Relaxed structures from a DFT study of Ru(EtCp)2 adsorbed on amorphous SiO2 with 2.1 OSiMe3 and 2.1 OH per nm²

They can include metastable forms and reference structures, such as a clean host or a free molecule. Learned potentials proposed many of the starting structures, and made any amorphous part.

A slab (C23H54O60RuSi32), relaxed in r2SCAN+rVV10 with the first 34 atoms held:
170
Lattice="12.0481 0 0 -0.1842 12.0409 0 0 0 38" pbc="T T F"
H 6.495 8.504 5
H 1.397 2.37 5.221
H 5.891 4.253 5.189
H 11.44 11.547 5.236
O 0.269 11.591 5.618
O 0.771 2.226 5.933
O 8.161 3.645 6.092
H 10.633 4.226 6.212
Si 6.606 3.958 6.436
Si 6.571 8.685 6.449
Si 0.771 0.764 6.654
O 7.192 10.182 6.744
H 2.94 4.14 6.884
Si 9.444 3.98 7.027
O 5.941 2.668 7.147
O 7.549 7.546 7.092
O 5.076 8.57 7.086
O 2.237 0.405 7.21
O 6.488 5.182 7.481
O 9.145 0.083 7.704
O 11.695 0.874 7.784
O 9.067 5.368 7.81
O 3.884 10.753 7.875
O 9.703 2.679 7.951
Si 7.654 6.183 7.968
Si 7.948 10.878 8
Si 3.326 0.06 8.346
Si 10.2 1.178 8.301
Si 4.285 9.267 8.312
O 8.806 9.659 8.647
O 2.967 8.441 8.835
O 6.863 11.426 9.101
O 5.329 9.28 9.562
O 2.308 11.819 9.685
Si 3.012 4.295 8.329
O 3.012 5.892 8.452
O 4.471 1.164 8.662
Si 5.363 2.516 8.665
O 4.382 3.747 8.989
O 1.804 3.593 9.152
O 7.329 6.415 9.539
Si 2.847 7.017 9.567
O 6.535 2.63 9.795
O 10.331 1.084 9.908
Si 9.21 9.473 10.21
O 1.4 6.778 10.265
O 10.696 10 10.483
O 11.733 3.254 10.551
O 4.132 7.022 10.571
Si 1.3 3.31 10.669
O 9.012 7.959 10.715
Si 7.103 11.463 10.712
O 9.048 3.16 10.776
Si 10.459 2.344 10.932
Si 4.958 8.396 10.903
Si 7.604 2.443 10.998
Si 7.663 7.09 10.964
Si 2.005 0.287 11.136
O 7.892 0.858 11.1
O 8.201 10.364 11.089
O 1.963 1.919 11.218
O 0.33 11.796 11.369
O 6.405 7.995 11.478
O 1.696 4.572 11.639
Si 1.165 6.117 11.735
O 5.861 11.206 11.717
O 3.955 9.236 11.85
Si 11.402 10.599 11.808
O 7.94 6.06 12.177
O 11.702 6.135 12.332
O 2.762 11.628 12.261
O 10.73 1.831 12.431
O 0.193 9.341 12.384
O 7.127 2.839 12.504
O 1.948 7.183 12.696
O 10.337 11.264 12.849
Si 3.356 10.274 12.936
Si 1.144 8.453 13.354
Si 5.962 11.231 13.367
Si 10.287 0.708 13.508
Si 8.225 6.449 13.738
O 6.206 0.732 13.815
Si 7.34 1.872 13.806
O 8.758 1.101 13.89
Si 11.252 6.508 13.872
O 9.735 7.031 13.851
O 2.264 9.5 13.861
H 7.263 9.454 13.909
O 4.549 10.679 13.933
O 7.206 10.429 13.979
O 7.234 7.677 14.164
O 0.144 7.749 14.418
H 4.817 8.028 14.546
O 11.176 0.807 14.844
H 7.581 4.421 14.753
O 8.109 5.235 14.768
O 11.455 5.23 14.808
O 7.062 2.786 15.116
H 6.858 7.631 15.069
H 4.109 1.596 15.214
H 10.759 9.638 15.172
H 1.472 11.143 15.417
H 4.054 3.344 15.452
C 4.485 7.72 15.525
H 4.971 5.537 15.55
H 9.293 10.466 15.682
H 0.937 2.847 15.833
C 4.326 2.397 15.924
C 10.337 10.277 15.949
C 4.553 6.396 16.055
H 1.95 4.25 16.195
Si 11.268 11.873 16.165
C 1.056 11.615 16.308
Si 6.109 2.363 16.441
H 9.851 3.098 16.359
Si 11.623 4.821 16.406
H 8.508 7.887 16.381
H 3.656 9.606 16.381
H 1.757 0.525 16.46
C 1.054 3.704 16.501
C 3.856 8.551 16.495
H 5.845 11.918 16.501
H 7.664 0.47 16.805
H 3.673 2.268 16.79
H 9.22 4.672 16.823
H 10.345 9.71 16.884
C 6.605 0.656 17.005
C 10.059 3.989 16.957
H 0.757 6.894 17.029
H 7.294 10.167 17.124
C 7.877 8.012 17.247
H 1.285 10.967 17.16
H 11.07 7.067 17.313
H 6.299 4.632 17.432
C 3.954 6.412 17.351
C 11.914 6.376 17.392
Ru 5.688 7.738 17.371
H 1.223 3.33 17.515
C 3.516 7.751 17.63
C 10.848 0.685 17.708
H 9.785 0.932 17.662
C 7.258 9.231 17.658
C 6.454 3.606 17.771
H 11.396 1.608 17.901
H 10.114 3.692 18.007
H 3.85 5.562 18.008
H 6.451 0.548 18.082
H 7.482 3.518 18.13
H 7.924 5.994 18.206
C 7.588 7.017 18.226
H 0.01 6.146 18.451
H 10.996 0.02 18.564
H 5.787 3.431 18.62
H 1.712 8.334 18.57
C 2.772 8.238 18.834
C 6.585 9 18.901
H 3.116 9.25 19.07
H 5.296 10.678 19.08
C 6.797 7.626 19.245
C 5.886 10.027 19.731
H 2.473 6.354 19.865
H 7.579 11.376 19.887
H 6.42 7.136 20.131
C 2.902 7.34 20.055
H 3.951 7.2 20.325
H 5.179 9.53 20.402
C 6.873 10.865 20.545
H 2.38 7.767 20.912
H 6.354 11.619 21.141
H 7.451 10.234 21.223

A slab (C23H54O60RuSi32), relaxed in r2SCAN+rVV10 with the first 34 atoms held:
170
Lattice="12.0481 0 0 -0.1842 12.0409 0 0 0 38" pbc="T T F"
H 6.495 8.504 5
H 1.397 2.37 5.221
H 5.891 4.253 5.189
H 11.44 11.547 5.236
O 0.269 11.591 5.618
O 0.771 2.226 5.933
O 8.161 3.645 6.092
H 10.633 4.226 6.212
Si 6.606 3.958 6.436
Si 6.571 8.685 6.449
Si 0.771 0.764 6.654
O 7.192 10.182 6.744
H 2.94 4.14 6.884
Si 9.444 3.98 7.027
O 5.941 2.668 7.147
O 7.549 7.546 7.092
O 5.076 8.57 7.086
O 2.237 0.405 7.21
O 6.488 5.182 7.481
O 9.145 0.083 7.704
O 11.695 0.874 7.784
O 9.067 5.368 7.81
O 3.884 10.753 7.875
O 9.703 2.679 7.951
Si 7.654 6.183 7.968
Si 7.948 10.878 8
Si 3.326 0.06 8.346
Si 10.2 1.178 8.301
Si 4.285 9.267 8.312
O 8.806 9.659 8.647
O 2.967 8.441 8.835
O 6.863 11.426 9.101
O 5.329 9.28 9.562
O 2.308 11.819 9.685
Si 3.013 4.297 8.331
O 3.006 5.893 8.457
O 4.471 1.165 8.66
Si 5.363 2.516 8.666
O 4.386 3.75 8.988
O 1.809 3.595 9.161
O 7.322 6.432 9.529
Si 2.846 7.019 9.575
O 6.532 2.612 9.802
O 10.338 1.095 9.907
Si 9.207 9.477 10.212
O 1.407 6.783 10.285
O 10.681 10.034 10.492
O 11.739 3.261 10.557
O 4.141 7.019 10.569
Si 1.306 3.317 10.68
O 9.014 7.966 10.715
Si 7.103 11.48 10.699
O 9.04 3.168 10.779
Si 10.456 2.359 10.93
Si 4.968 8.389 10.905
Si 7.605 2.435 11.007
Si 7.672 7.078 10.962
Si 2.019 0.292 11.143
O 7.93 0.853 11.087
O 8.182 10.359 11.103
O 1.978 1.926 11.222
O 0.334 11.823 11.392
O 6.416 7.989 11.49
O 1.699 4.579 11.652
O 5.846 11.255 11.689
Si 1.166 6.125 11.759
O 3.963 9.238 11.841
Si 11.402 10.624 11.815
O 7.972 6.015 12.127
O 2.785 11.628 12.262
O 10.717 1.847 12.429
O 11.709 6.14 12.363
O 0.207 9.368 12.366
O 7.106 2.786 12.511
O 1.946 7.201 12.714
Si 3.37 10.267 12.939
O 10.311 11.277 12.852
H 7.993 10.293 13.281
Si 5.961 11.215 13.333
Si 1.143 8.481 13.357
Si 10.298 0.738 13.522
Si 8.266 6.366 13.707
Si 7.332 1.858 13.848
H 5.125 4.615 13.818
O 9.717 7.103 13.788
O 7.181 10.244 13.805
O 6.236 0.681 13.858
O 8.762 1.097 13.924
Si 11.23 6.565 13.888
O 2.27 9.518 13.864
O 4.586 10.636 13.929
H 7.046 8.263 14.034
O 7.126 7.338 14.304
O 0.119 7.816 14.412
O 8.415 5.045 14.593
H 7.783 4.32 14.693
O 11.218 0.833 14.825
H 3.895 1.834 14.825
C 5.014 4.8 14.892
O 11.431 5.332 14.877
O 7.023 2.795 15.121
H 3.951 4.985 15.07
H 5.553 5.717 15.134
H 4.157 7.874 15.333
H 10.82 9.681 15.284
H 1.479 11.222 15.449
H 9.332 10.521 15.724
C 4.298 1.995 15.828
H 0.809 2.922 15.932
Si 5.596 3.324 15.865
C 10.37 10.349 16.021
H 1.921 4.278 16.137
H 4.667 1.038 16.2
H 7.609 9.007 16.169
Si 11.289 11.956 16.198
H 7.431 11.397 16.265
C 1.069 11.692 16.346
C 3.904 8.042 16.369
H 1.781 0.594 16.505
H 3.472 2.314 16.471
C 1.025 3.802 16.544
Si 11.651 5.003 16.491
H 3.784 10.266 16.496
H 9.716 3.448 16.576
H 7.394 6.445 16.889
H 0.914 7.054 17.024
C 3.718 9.313 16.996
H 10.344 9.812 16.974
H 5.829 11.479 16.987
C 10.076 4.289 17.171
H 9.302 5.059 17.159
H 3.78 5.968 17.211
C 7.413 8.657 17.169
H 1.295 11.031 17.187
C 6.884 11.701 17.159
H 7.189 0.74 17.268
H 11.232 7.293 17.307
C 0.006 6.577 17.398
C 3.713 7.034 17.364
H 9.774 1.102 17.566
H 1.254 3.47 17.561
C 6.086 3.733 17.61
H 7.042 4.259 17.633
C 7.304 7.288 17.556
C 10.835 0.862 17.665
H 11.378 1.799 17.798
Ru 5.404 8.27 17.93
H 5.344 4.375 18.09
H 6.189 2.827 18.212
H 10.205 3.953 18.203
H 3.405 11.914 18.22
C 7.214 9.476 18.324
C 3.413 9.101 18.379
C 7.382 10.96 18.393
H 0.149 6.376 18.464
H 8.448 11.177 18.535
H 10.962 0.27 18.576
C 3.416 7.687 18.599
C 7.025 7.249 18.958
H 4.757 11.418 19.237
C 3.671 11.495 19.192
H 6.88 11.338 19.289
C 6.966 8.599 19.427
C 3.031 10.129 19.398
H 1.938 10.236 19.387
H 3.209 7.2 19.541
H 6.885 6.361 19.554
H 3.526 0.159 19.958
H 6.78 8.911 20.444
H 3.284 9.746 20.391

A slab (C23H54O60RuSi32), relaxed in r2SCAN+rVV10 with the first 34 atoms held:
170
Lattice="12.0481 0 0 -0.1842 12.0409 0 0 0 38" pbc="T T F"
H 6.495 8.504 5
H 1.397 2.37 5.221
H 5.891 4.253 5.189
H 11.44 11.547 5.236
O 0.269 11.591 5.618
O 0.771 2.226 5.933
O 8.161 3.645 6.092
H 10.633 4.226 6.212
Si 6.606 3.958 6.436
Si 6.571 8.685 6.449
Si 0.771 0.764 6.654
O 7.192 10.182 6.744
H 2.94 4.14 6.884
Si 9.444 3.98 7.027
O 5.941 2.668 7.147
O 7.549 7.546 7.092
O 5.076 8.57 7.086
O 2.237 0.405 7.21
O 6.488 5.182 7.481
O 9.145 0.083 7.704
O 11.695 0.874 7.784
O 9.067 5.368 7.81
O 3.884 10.753 7.875
O 9.703 2.679 7.951
Si 7.654 6.183 7.968
Si 7.948 10.878 8
Si 3.326 0.06 8.346
Si 10.2 1.178 8.301
Si 4.285 9.267 8.312
O 8.806 9.659 8.647
O 2.967 8.441 8.835
O 6.863 11.426 9.101
O 5.329 9.28 9.562
O 2.308 11.819 9.685
Si 3.015 4.296 8.329
O 3.02 5.893 8.447
O 4.472 1.163 8.66
Si 5.364 2.514 8.668
O 4.384 3.745 8.989
O 1.807 3.599 9.158
O 7.324 6.429 9.533
Si 2.85 7.015 9.565
O 6.528 2.613 9.81
O 10.332 1.092 9.907
Si 9.203 9.473 10.212
O 1.404 6.774 10.258
O 11.733 3.256 10.55
O 10.682 10.017 10.49
O 4.139 7.017 10.566
Si 1.3 3.313 10.674
O 9.008 7.964 10.719
Si 7.103 11.48 10.699
O 9.035 3.17 10.776
Si 10.449 2.358 10.926
Si 4.964 8.389 10.904
Si 7.602 2.436 11.014
Si 7.665 7.079 10.969
Si 2.009 0.289 11.14
O 7.928 0.854 11.09
O 8.182 10.36 11.103
O 1.97 1.923 11.219
O 0.321 11.823 11.377
O 6.409 7.991 11.493
O 1.686 4.577 11.646
Si 1.156 6.124 11.732
O 5.844 11.259 11.689
O 3.954 9.239 11.833
Si 11.399 10.619 11.808
O 7.958 6.028 12.147
O 11.692 6.159 12.318
O 2.759 11.616 12.267
O 10.705 1.846 12.426
O 0.212 9.376 12.376
O 7.118 2.788 12.525
O 1.942 7.194 12.686
O 10.303 11.269 12.841
Si 3.361 10.258 12.937
Si 1.146 8.467 13.348
H 7.993 10.308 13.34
Si 5.953 11.225 13.332
Si 10.294 0.728 13.511
Si 8.266 6.348 13.73
O 9.719 7.086 13.806
O 7.16 10.251 13.828
O 6.223 0.691 13.862
O 8.757 1.068 13.924
Si 7.335 1.854 13.857
Si 11.233 6.544 13.858
O 2.279 9.49 13.875
O 4.576 10.642 13.92
H 7.068 8.241 14.161
O 7.136 7.302 14.382
O 0.129 7.784 14.4
H 4.45 4.456 14.605
O 8.438 5.005 14.575
H 7.784 4.306 14.719
O 11.233 0.822 14.802
O 11.457 5.283 14.803
O 7.064 2.78 15.142
H 10.969 9.714 15.114
H 4.082 1.58 15.334
H 5.664 5.495 15.35
C 4.972 4.672 15.542
H 1.573 11.292 15.492
H 0.665 2.694 15.636
H 1.93 3.912 15.81
H 9.458 10.344 15.779
C 10.537 10.278 15.94
H 5.476 10.158 16.128
Si 5.803 3.144 16.206
Si 11.33 11.941 16.165
C 4.58 1.753 16.29
C 1.017 3.516 16.262
H 4.225 5.033 16.256
Si 11.774 4.85 16.373
C 1.119 11.762 16.367
H 1.793 0.682 16.526
H 8.967 7.952 16.494
H 3.26 9.422 16.55
H 7.795 11.489 16.453
H 5.036 0.814 16.611
H 9.724 3.477 16.598
H 1.325 6.683 16.813
H 10.681 9.686 16.847
H 3.811 2.019 17.022
H 6.581 6.836 16.968
C 5.875 10.516 17.062
H 1.277 3.116 17.245
C 10.189 4.29 17.16
H 9.482 5.122 17.183
H 1.341 11.124 17.227
C 7.109 11.214 17.24
C 0.404 6.328 17.281
H 11.739 7.157 17.285
H 4.091 8.061 17.304
H 9.721 1.029 17.448
C 8.508 7.842 17.465
C 3.387 8.877 17.487
C 10.768 0.774 17.627
C 7.237 7.246 17.721
H 7.29 4.274 17.837
H 2.42 8.446 17.751
H 11.299 1.697 17.859
C 6.602 3.427 17.855
H 7.159 2.539 18.167
H 10.348 3.953 18.187
H 0.627 6.075 18.321
Ru 7.172 9.329 18.341
C 5.244 10.37 18.34
H 10.808 0.127 18.508
H 5.84 3.623 18.613
C 3.89 9.791 18.598
C 7.255 11.497 18.633
C 9.046 8.273 18.717
H 3.182 10.621 18.727
H 9.997 8.759 18.874
C 6.978 7.299 19.128
H 8.08 12.015 19.096
H 4.913 6.824 19.174
C 6.11 10.973 19.308
H 3.901 9.255 19.552
C 8.105 7.939 19.739
C 5.787 6.72 19.825
H 5.945 5.641 19.947
H 5.919 11.032 20.369
H 8.226 8.138 20.793
H 5.42 8.426 21.107
C 5.504 7.34 21.187
H 4.576 6.951 21.609
H 6.305 7.121 21.895

A slab (C9H36O60Si32), relaxed in r2SCAN+rVV10 with the first 34 atoms held:
137
Lattice="12.0481 0 0 -0.1842 12.0409 0 0 0 31" pbc="T T F"
H 6.495 8.504 5
H 1.397 2.37 5.221
H 5.891 4.253 5.189
H 11.44 11.547 5.236
O 0.269 11.591 5.618
O 0.771 2.226 5.933
O 8.161 3.645 6.092
H 10.633 4.226 6.212
Si 6.606 3.958 6.436
Si 6.571 8.685 6.449
Si 0.771 0.764 6.654
O 7.192 10.182 6.744
H 2.94 4.14 6.884
Si 9.444 3.98 7.027
O 5.941 2.668 7.147
O 7.549 7.546 7.092
O 5.076 8.57 7.086
O 2.237 0.405 7.21
O 6.488 5.182 7.481
O 9.145 0.083 7.704
O 11.695 0.874 7.784
O 9.067 5.368 7.81
O 3.884 10.753 7.875
O 9.703 2.679 7.951
Si 7.654 6.183 7.968
Si 7.948 10.878 8
Si 3.326 0.06 8.346
Si 10.2 1.178 8.301
Si 4.285 9.267 8.312
O 8.806 9.659 8.647
O 2.967 8.441 8.835
O 6.863 11.426 9.101
O 5.329 9.28 9.562
O 2.308 11.819 9.685
Si 3.026 4.285 8.321
O 3.054 5.882 8.43
O 4.474 1.158 8.66
Si 5.366 2.508 8.659
O 4.385 3.734 8.998
O 1.808 3.572 9.122
O 7.349 6.413 9.546
Si 2.862 7.007 9.539
O 6.561 2.621 9.754
O 10.342 1.095 9.909
O 1.39 6.754 10.18
Si 9.186 9.494 10.216
O 10.659 10.052 10.496
O 11.754 3.249 10.555
Si 1.322 3.289 10.645
O 4.129 7.018 10.565
O 9.034 7.973 10.697
Si 7.083 11.489 10.717
O 9.058 3.176 10.775
Si 10.466 2.355 10.933
Si 4.975 8.379 10.908
Si 7.614 2.449 10.968
Si 7.705 7.085 10.97
Si 1.994 0.27 11.137
O 7.93 0.869 11.072
O 8.137 10.343 11.098
O 1.982 1.906 11.208
O 0.301 11.824 11.37
O 6.414 7.947 11.497
O 1.749 4.568 11.581
Si 1.153 6.091 11.64
O 5.824 11.326 11.726
Si 11.36 10.645 11.822
O 3.998 9.221 11.878
O 11.689 6.04 12.23
O 8.084 6.079 12.175
O 2.706 11.56 12.26
O 10.721 1.861 12.445
O 7.061 2.864 12.434
O 0.118 9.384 12.441
O 1.879 7.187 12.61
O 10.284 11.309 12.852
Si 3.336 10.229 12.957
Si 1.069 8.419 13.331
Si 5.888 11.361 13.383
Si 10.211 0.752 13.509
H 2.606 3.169 13.644
Si 8.39 6.463 13.731
H 7.35 9.659 13.739
O 8.68 1.157 13.837
Si 7.28 1.974 13.786
O 6.119 0.856 13.879
Si 11.476 6.165 13.862
O 8.28 8.094 13.895
O 2.241 9.413 13.854
O 4.504 10.733 13.937
O 7.165 10.586 13.969
O 9.904 6.061 14.159
O 0.047 7.632 14.335
H 1.343 2.201 14.418
H 8.961 8.5 14.444
C 2.151 2.915 14.603
H 7.172 4.812 14.643
O 0.203 4.991 14.609
H 3.222 5.993 14.57
O 7.322 5.77 14.709
O 11.04 0.828 14.887
O 7.153 3.01 15.013
H 10.718 9.676 14.965
H 1.418 11.4 15.143
H 2.913 2.41 15.204
Si 1.511 4.429 15.467
C 2.813 5.756 15.555
H 9.255 10.409 15.661
C 10.319 10.208 15.831
H 2.417 6.68 15.986
C 1.025 11.613 16.139
Si 11.228 11.817 16.123
H 3.645 5.431 16.184
H 9.836 2.879 16.378
H 7.77 0.408 16.545
H 1.688 0.488 16.493
Si 7.395 2.866 16.668
H 9.221 4.505 16.675
H 10.411 9.553 16.7
H 1.336 10.797 16.795
H 6.092 0.787 16.915
C 9.127 3.458 16.975
C 7.125 1.079 17.119
H 0.065 3.29 17.097
H 6.218 4.985 17.118
C 0.884 4.008 17.168
H 5.118 3.605 17.255
C 6.128 3.957 17.476
H 0.503 4.893 17.684
C 10.859 0.477 17.755
H 9.78 0.63 17.799
H 1.67 3.569 17.787
H 11.346 1.426 17.984
H 9.42 3.375 18.023
H 7.317 0.903 18.18
H 10.943 11.813 18.547
H 6.249 3.964 18.562

A slab (C23H54O60RuSi32), relaxed in r2SCAN+rVV10 with the first 34 atoms held:
170
Lattice="12.0481 0 0 -0.1842 12.0409 0 0 0 38" pbc="T T F"
H 6.495 8.504 5
H 1.397 2.37 5.221
H 5.891 4.253 5.189
H 11.44 11.547 5.236
O 0.269 11.591 5.618
O 0.771 2.226 5.933
O 8.161 3.645 6.092
H 10.633 4.226 6.212
Si 6.606 3.958 6.436
Si 6.571 8.685 6.449
Si 0.771 0.764 6.654
O 7.192 10.182 6.744
H 2.94 4.14 6.884
Si 9.444 3.98 7.027
O 5.941 2.668 7.147
O 7.549 7.546 7.092
O 5.076 8.57 7.086
O 2.237 0.405 7.21
O 6.488 5.182 7.481
O 9.145 0.083 7.704
O 11.695 0.874 7.784
O 9.067 5.368 7.81
O 3.884 10.753 7.875
O 9.703 2.679 7.951
Si 7.654 6.183 7.968
Si 7.948 10.878 8
Si 3.326 0.06 8.346
Si 10.2 1.178 8.301
Si 4.285 9.267 8.312
O 8.806 9.659 8.647
O 2.967 8.441 8.835
O 6.863 11.426 9.101
O 5.329 9.28 9.562
O 2.308 11.819 9.685
Si 3.023 4.284 8.323
O 3.041 5.881 8.435
O 4.474 1.159 8.66
Si 5.365 2.509 8.66
O 4.386 3.737 8.996
O 1.809 3.566 9.127
O 7.347 6.415 9.545
Si 2.858 7.008 9.543
O 6.558 2.622 9.761
O 10.34 1.093 9.909
O 1.391 6.761 10.196
Si 9.186 9.495 10.217
O 10.661 10.046 10.496
O 11.754 3.244 10.557
Si 1.322 3.287 10.65
O 4.13 7.016 10.563
O 9.032 7.975 10.7
Si 7.081 11.49 10.714
O 9.058 3.175 10.775
Si 10.465 2.352 10.936
Si 4.972 8.379 10.907
Si 7.614 2.449 10.973
Si 7.702 7.089 10.969
Si 1.994 0.268 11.138
O 7.927 0.868 11.077
O 8.134 10.344 11.097
O 1.983 1.904 11.215
O 0.301 11.821 11.366
O 6.412 7.952 11.499
O 1.745 4.567 11.585
Si 1.152 6.09 11.653
O 5.808 11.33 11.705
Si 11.363 10.64 11.822
O 3.992 9.216 11.877
O 11.686 6.042 12.24
O 8.079 6.084 12.173
O 2.703 11.556 12.263
O 10.717 1.86 12.449
O 7.072 2.861 12.445
O 0.128 9.382 12.439
O 1.881 7.18 12.63
O 10.286 11.308 12.844
Si 3.331 10.224 12.958
Si 1.067 8.416 13.341
Si 5.884 11.357 13.359
Si 10.217 0.745 13.512
H 2.685 3.287 13.711
Si 8.368 6.437 13.738
H 7.366 9.658 13.667
O 8.684 1.141 13.845
Si 7.287 1.958 13.79
O 6.12 0.845 13.872
Si 11.461 6.172 13.871
O 8.208 8.057 13.949
O 2.242 9.41 13.865
O 7.175 10.58 13.912
O 4.508 10.726 13.931
O 9.888 6.061 14.162
O 0.039 7.635 14.342
H 1.426 2.252 14.399
C 2.199 2.987 14.641
H 7.201 4.725 14.638
O 0.18 4.992 14.621
O 7.309 5.691 14.689
H 8.742 8.425 14.665
H 3.137 6.123 14.794
O 11.05 0.816 14.888
H 10.654 9.691 14.893
O 7.153 2.983 15.026
H 1.401 11.31 15.248
H 2.95 2.487 15.26
Si 1.457 4.443 15.527
H 5.725 7.764 15.582
H 9.21 10.406 15.637
C 2.69 5.821 15.744
C 10.275 10.192 15.784
H 4.324 8.765 15.965
Si 11.18 11.787 16.129
H 2.225 6.703 16.193
H 6.455 10.067 16.157
C 0.976 11.584 16.214
H 3.505 5.508 16.4
C 5.229 8.32 16.382
H 1.629 0.479 16.529
H 7.686 0.388 16.594
H 9.697 2.964 16.622
H 10.364 9.508 16.631
Si 7.242 2.841 16.695
H 7.629 6.831 16.707
H 5.979 0.729 16.858
H 8.981 4.557 16.879
H 1.26 10.809 16.93
H 0.002 3.144 17.018
H 4.902 3.542 16.978
C 6.141 9.394 16.962
C 6.99 1.045 17.124
H 5.995 4.93 17.131
C 8.913 3.502 17.16
C 0.757 3.917 17.169
H 4.94 7.601 17.152
C 5.862 3.875 17.381
C 7.99 7.586 17.39
C 7.363 8.853 17.636
C 10.747 0.432 17.746
H 9.671 0.609 17.738
H 0.28 4.751 17.69
H 5.59 10.014 17.676
H 1.532 3.51 17.824
H 11.243 1.363 18.028
H 7.121 0.875 18.196
H 9.118 3.421 18.23
C 9.155 7.485 18.213
H 9.834 6.647 18.251
H 5.814 3.791 18.47
H 10.767 11.738 18.53
C 8.159 9.529 18.617
C 9.261 8.69 18.974
H 7.96 10.514 19.015
H 5.001 6.037 19.226
H 4.062 8.604 19.206
Ru 7.396 7.689 19.488
H 10.035 8.925 19.689
C 5.65 6.478 19.968
H 5.572 10.493 19.997
H 3.851 10.829 20.247
H 7.195 4.888 20.311
C 4.356 8.721 20.253
C 6.809 5.87 20.541
C 5.484 7.779 20.541
C 4.678 10.182 20.542
H 3.485 8.42 20.848
C 7.369 6.792 21.476
C 6.555 7.966 21.475
H 4.863 10.346 21.605
H 8.251 6.632 22.076
H 6.723 8.846 22.077

A slab (C23H54O60RuSi32), relaxed in r2SCAN+rVV10 with the first 34 atoms held:
170
Lattice="12.0481 0 0 -0.1842 12.0409 0 0 0 38" pbc="T T F"
H 6.495 8.504 5
H 1.397 2.37 5.221
H 5.891 4.253 5.189
H 11.44 11.547 5.236
O 0.269 11.591 5.618
O 0.771 2.226 5.933
O 8.161 3.645 6.092
H 10.633 4.226 6.212
Si 6.606 3.958 6.436
Si 6.571 8.685 6.449
Si 0.771 0.764 6.654
O 7.192 10.182 6.744
H 2.94 4.14 6.884
Si 9.444 3.98 7.027
O 5.941 2.668 7.147
O 7.549 7.546 7.092
O 5.076 8.57 7.086
O 2.237 0.405 7.21
O 6.488 5.182 7.481
O 9.145 0.083 7.704
O 11.695 0.874 7.784
O 9.067 5.368 7.81
O 3.884 10.753 7.875
O 9.703 2.679 7.951
Si 7.654 6.183 7.968
Si 7.948 10.878 8
Si 3.326 0.06 8.346
Si 10.2 1.178 8.301
Si 4.285 9.267 8.312
O 8.806 9.659 8.647
O 2.967 8.441 8.835
O 6.863 11.426 9.101
O 5.329 9.28 9.562
O 2.308 11.819 9.685
Si 3.013 4.286 8.326
O 3.01 5.883 8.452
O 4.473 1.163 8.663
Si 5.365 2.516 8.664
O 4.382 3.744 8.991
O 1.804 3.564 9.133
O 7.364 6.426 9.547
Si 2.852 7.014 9.561
O 6.552 2.642 9.776
O 10.341 1.096 9.907
Si 9.194 9.507 10.213
O 1.404 6.776 10.257
O 10.662 10.09 10.451
O 11.769 3.234 10.592
O 4.137 7.017 10.566
Si 1.339 3.29 10.664
O 9.047 7.991 10.716
Si 7.085 11.489 10.713
O 9.067 3.171 10.795
Si 10.473 2.34 10.948
Si 4.98 8.379 10.907
Si 7.616 2.451 10.982
Si 7.718 7.095 10.974
Si 2.009 0.288 11.132
O 7.924 0.871 11.053
O 8.148 10.354 11.102
O 2.025 1.919 11.225
O 0.304 11.877 11.346
O 6.422 7.954 11.495
O 1.779 4.562 11.601
Si 1.177 6.076 11.707
O 5.828 11.316 11.723
Si 11.407 10.65 11.766
O 3.995 9.213 11.88
O 8.106 6.084 12.167
O 0.254 9.394 12.247
O 2.721 11.569 12.248
O 11.72 5.979 12.308
O 10.72 1.811 12.447
O 7.089 2.828 12.474
O 1.881 7.171 12.703
Si 3.332 10.234 12.948
O 10.365 11.241 12.87
Si 1.059 8.466 13.294
Si 5.899 11.324 13.378
Si 10.236 0.681 13.505
H 7.425 9.643 13.655
O 8.684 1.025 13.777
Si 7.324 1.891 13.793
Si 8.338 6.368 13.757
O 6.129 0.81 13.907
Si 11.453 6.262 13.912
O 2.224 9.452 13.854
O 4.505 10.718 13.934
H 3.345 5.561 13.989
O 7.161 10.527 13.959
O 8.045 7.949 14.054
O 9.884 6.039 14.16
O -0.094 7.805 14.234
H 2.044 0.584 14.393
H 3.038 3.864 14.371
H 7.324 4.561 14.691
O 7.321 5.534 14.673
C 3.143 4.861 14.802
O 0.287 5.294 14.846
O 10.985 0.804 14.909
H 1.532 2.188 14.908
H 7.817 8.121 14.99
O 7.283 2.878 15.069
H 5.686 7.692 15.125
C 1.708 1.167 15.254
H 11.784 10.111 15.259
H 4.03 4.857 15.442
Si 1.661 5.387 15.8
H 2.351 7.806 15.761
Si 0.153 0.43 15.965
H 2.531 1.186 15.973
H 9.079 9.945 16.04
C 0.124 10.623 16.141
H 9.58 7.285 16.225
C 5.57 7.882 16.181
H 5.2 10.083 16.273
H 1.164 10.317 16.27
C 1.918 7.106 16.477
H 7.308 0.124 16.675
H 8.938 0.805 16.67
H 4.888 1.977 16.695
Si 7.253 2.616 16.725
C 5.299 9.142 16.79
H 0.989 7.539 16.857
C 9.014 9.34 16.934
H 1.288 3.217 16.964
H 9.329 3.888 17.028
C 9.261 7.935 17.025
H 11.599 10.251 16.993
C 7.933 0.926 17.078
H 5.029 3.684 17.105
H 5.798 5.844 17.052
C 5.604 6.892 17.21
C 5.475 2.701 17.266
C 1.399 4.259 17.255
H 7.934 4.941 17.274
H 2.627 7.041 17.308
H 11.347 2.182 17.526
C 8.327 3.939 17.465
C 11.705 1.155 17.61
Ru 7.18 8.354 17.607
H 0.514 4.55 17.827
H 2.262 4.325 17.925
H 10.904 0.551 18.045
H 7.987 0.794 18.162
C 5.159 8.925 18.192
C 8.678 9.805 18.241
H 0.492 1.147 18.316
H 5.373 2.454 18.326
C 9.062 7.541 18.381
H 8.422 3.807 18.546
C 5.344 7.531 18.466
H 8.435 10.821 18.5
H 9.18 6.54 18.769
H 4.941 9.682 18.931
C 8.704 8.695 19.145
H 5.719 4.845 19.257
H 7.077 5.816 19.814
C 5.194 6.879 19.804
C 6.018 5.61 19.976
H 4.133 6.646 19.962
H 5.46 7.606 20.579
C 8.494 8.734 20.626
H 6.685 9.923 20.618
H 8.029 7.795 20.942
H 8.153 10.863 20.881
H 5.891 5.193 20.976
H 9.476 8.763 21.115
C 7.661 9.915 21.106
H 7.509 9.873 22.186
